Relaxed surfaces of Sc6S4Zn (C2/m)

Miller indices refer to the conventional cell with roughly a = 6.4 Å, b = 11.1 Å, c = 6.4 Å, beta = 109.5°. A slab's termination, or an adsorbate's site, needn't be the most stable one. Unless it was free, the lattice is the bulk crystal's, which may come from another functional.

A (131) slab with N added as an adsorbate (1 N, 12 S, 18 Sc and 3 Zn atoms), relaxed in RPBE with the first 22 atoms held:
34
Lattice="8.3603 0 0 3.2398 9.8714 0 0 0 20.3534" pbc="T T F"
S 1.842 2.183 6.106
S 5.268 3.754 6.136
S 3.423 7.039 6.055
S 6.857 8.697 6.089
Zn 6.892 0.498 6.151
Sc 5.869 6.287 6.342
Sc 9.279 7.768 6.423
Sc 4.417 9.515 6.415
Sc 4.287 1.34 6.501
Sc 7.759 3.091 6.481
Sc 2.857 4.522 6.503
Sc 3.53 7.046 8.817
Sc 1.931 2.121 8.863
Sc 5.263 3.616 8.947
Zn 6.093 6.211 8.927
S 9.399 7.864 8.88
Sc 6.924 8.807 8.906
S 4.383 9.512 8.903
Sc 7.016 0.431 8.99
S 7.803 2.911 8.95
S 2.787 4.558 8.973
Sc 8.656 5.377 9.036
Sc 4.623 1.183 11.318
N 3.594 7.047 11.342
Sc 9.707 7.787 11.342
Sc 4.336 9.097 11.345
Sc 7.687 3.004 11.429
Sc 2.924 4.971 11.398
Sc 5.86 6.293 11.463
S 7.118 0.4 11.731
Zn 2.007 2.09 11.719
S 6.925 8.665 11.721
S 5.231 3.747 11.784
S 8.707 5.428 11.764

A (131) slab (12 S, 18 Sc and 3 Zn atoms), relaxed in RPBE with the first 22 atoms held:
33
Lattice="8.3603 0 0 3.2398 9.8714 0 0 0 20.3534" pbc="T T F"
S 1.842 2.183 6.106
S 5.268 3.754 6.136
S 3.423 7.039 6.055
S 6.857 8.697 6.089
Zn 6.892 0.498 6.151
Sc 5.869 6.287 6.342
Sc 9.279 7.768 6.423
Sc 4.417 9.515 6.415
Sc 4.287 1.34 6.501
Sc 7.759 3.091 6.481
Sc 2.857 4.522 6.503
Sc 3.53 7.046 8.817
Sc 1.931 2.121 8.863
Sc 5.263 3.616 8.947
Zn 6.093 6.211 8.927
S 9.399 7.864 8.88
Sc 6.924 8.807 8.906
S 4.383 9.512 8.903
Sc 7.016 0.431 8.99
S 7.803 2.911 8.95
S 2.787 4.558 8.973
Sc 8.656 5.377 9.036
Sc 4.658 1.212 11.357
Sc 7.767 2.91 11.44
Sc 2.905 4.657 11.431
Sc 9.328 7.901 11.352
Sc 4.425 9.332 11.373
Sc 6.312 6.136 11.512
S 7.104 0.37 11.748
Zn 2.052 2.056 11.703
S 6.917 8.67 11.719
S 5.328 3.726 11.767
S 8.76 5.384 11.799
